Relaxed point defects in Rb2ZnGeTe4 (C2/c)

Each is one defect in a periodic cell, named by the atoms that it adds and removes. Nearby atoms may have rearranged, and its site needn't be the most stable one. Unless it was free, the lattice is the bulk crystal's, which may come from another functional.

Ge in place of one Zn atom (Ge9Rb16Te32Zn7, charge +1, atomic moments summing to 0.6 μB), relaxed in r2SCAN:
64
Lattice="0 -11.8865 0 -12.0687 0 0.0522 3.0963 0 -16.9541" pbc="T T T"
Te 2.485 -9.798 -15.746
Te -3.537 -3.876 -15.739
Te -6.37 -7.039 -15.584
Te -0.376 -1.068 -15.609
Rb -3.65 -9.8 -15.15
Rb 2.342 -3.806 -15.097
Rb -0.6 -6.623 -15.016
Rb -6.7 -0.715 -15.011
Ge 0.875 -11.143 -14.232
Ge -5.148 -5.205 -14.213
Zn -8.273 -8.177 -13.95
Zn -2.258 -2.25 -13.981
Te -0.76 -9.685 -12.899
Te -6.789 -3.767 -12.866
Te -3.68 -6.793 -12.703
Te 2.317 -6.525 -12.713
Te -9.727 -0.838 -12.659
Te -3.745 -0.59 -12.713
Te -6.671 -9.725 -12.509
Te -0.64 -3.768 -12.524
Zn 0.856 -8.185 -11.423
Zn -5.181 -2.254 -11.397
Ge -2.253 -5.21 -11.156
Ge -8.285 -11.149 -11.121
Rb -6.78 -6.651 -10.372
Rb -0.77 -0.689 -10.403
Rb -3.755 -9.768 -10.278
Rb -9.842 -3.862 -10.203
Te -0.977 -7.003 -9.769
Te -3.91 -3.896 -9.667
Te -7.03 -1.077 -9.743
Te -9.923 -9.804 -9.634
Te 0.925 -2.036 -7.301
Te -2.101 -10.929 -7.165
Te -5.22 -8.151 -7.191
Te -7.974 -4.9 -7.169
Rb 0.708 -8.181 -6.74
Rb -5.145 -2.035 -6.747
Rb -8.276 -11.198 -6.571
Rb -2.204 -5.274 -6.625
Ge -0.706 -0.744 -5.771
Ge -6.69 -6.617 -5.733
Zn -3.757 -9.601 -5.484
Zn -9.8 -3.66 -5.549
Te -11.261 -5.398 -4.353
Te -2.318 -2.211 -4.4
Te -8.369 -8.016 -4.278
Te 0.719 -11.052 -4.22
Te -5.228 -5.041 -4.239
Te -5.195 -11.26 -4.051
Te -8.166 -2.169 -4.093
Te -2.151 -8.164 -4.019
Zn -0.641 -3.77 -3.019
Ge -6.744 -9.565 -2.849
Ge -3.727 -6.607 -2.702
Ge -9.88 -0.835 -2.695
Rb -2.101 -11.341 -1.788
Rb -8.496 -5.055 -1.784
Rb -5.257 -2.204 -1.68
Rb -11.53 -7.793 -1.582
Te -8.581 -10.812 -1.374
Te -2.376 -4.89 -1.292
Te -5.46 -7.915 -1.221
Te -11.409 -2.291 -1.167
